Relaxed structures from a DFT study of an adlayer of atomic Cl on Al/Ir-terminated IrAl(110)

They can include metastable forms and reference structures, such as a clean host or a free molecule. Learned potentials proposed many of the starting structures, and made any amorphous part.

A slab (Al32Cl12Ir32), relaxed in rev-vdW-DF2 with the first 32 atoms held:
76
Lattice="10.4141 0 0 -3.4714 9.8185 0 0 0 22.5" pbc="T T F"
Ir 0.868 1.227 6
Al 3.471 1.227 6
Ir 6.075 1.227 6
Al 8.678 1.227 6
Al 0 3.682 6
Ir 2.603 3.682 6
Al 5.207 3.682 6
Ir 7.81 3.682 6
Ir -0.868 6.136 6
Al 1.736 6.136 6
Ir 4.339 6.136 6
Al 6.943 6.136 6
Al -1.736 8.591 6
Ir 0.868 8.591 6
Al 3.471 8.591 6
Ir 6.075 8.591 6
Al 0 0 8.126
Ir 2.603 0 8.126
Al 5.207 0 8.126
Ir 7.81 0 8.126
Ir -0.868 2.455 8.126
Al 1.736 2.455 8.126
Ir 4.339 2.455 8.126
Al 6.943 2.455 8.126
Al -1.736 4.909 8.126
Ir 0.868 4.909 8.126
Al 3.471 4.909 8.126
Ir 6.075 4.909 8.126
Ir -2.603 7.364 8.126
Al 0 7.364 8.126
Ir 2.603 7.364 8.126
Al 5.207 7.364 8.126
Ir 0.834 1.232 10.237
Al 3.472 1.227 10.219
Ir 6.109 1.221 10.239
Ir 2.569 3.687 10.238
Al 5.208 3.681 10.219
Ir 7.845 3.675 10.239
Ir -0.834 6.131 10.239
Ir 4.305 6.141 10.238
Al 6.944 6.136 10.219
Al -1.736 8.591 10.219
Ir 0.901 8.586 10.239
Ir 6.041 8.595 10.238
Al 8.677 1.225 10.265
Al -0.001 3.68 10.265
Al 1.734 6.136 10.264
Al 3.47 8.59 10.264
Ir 2.607 -0.001 12.247
Ir 4.342 2.453 12.247
Ir 6.078 4.908 12.247
Ir -2.6 7.363 12.248
Ir 9.547 2.448 12.322
Ir 0.868 4.904 12.322
Ir 2.604 7.358 12.322
Ir 4.341 9.812 12.322
Al 1.8 2.373 12.448
Al 3.537 4.828 12.447
Al 5.273 7.282 12.45
Al 5.147 0.076 12.452
Al 6.882 2.531 12.453
Al 8.618 4.986 12.454
Al -0.06 7.44 12.453
Al -3.407 9.736 12.451
Cl -0.114 1.165 14.3
Cl 7.044 1.264 14.297
Cl 1.621 3.619 14.298
Cl 8.778 3.719 14.297
Cl 3.356 6.073 14.298
Cl 0.101 6.174 14.298
Cl 5.092 8.528 14.3
Cl 1.837 8.629 14.298
Cl 2.607 0.009 14.631
Cl 4.343 2.464 14.63
Cl 6.078 4.919 14.631
Cl -2.6 7.373 14.631
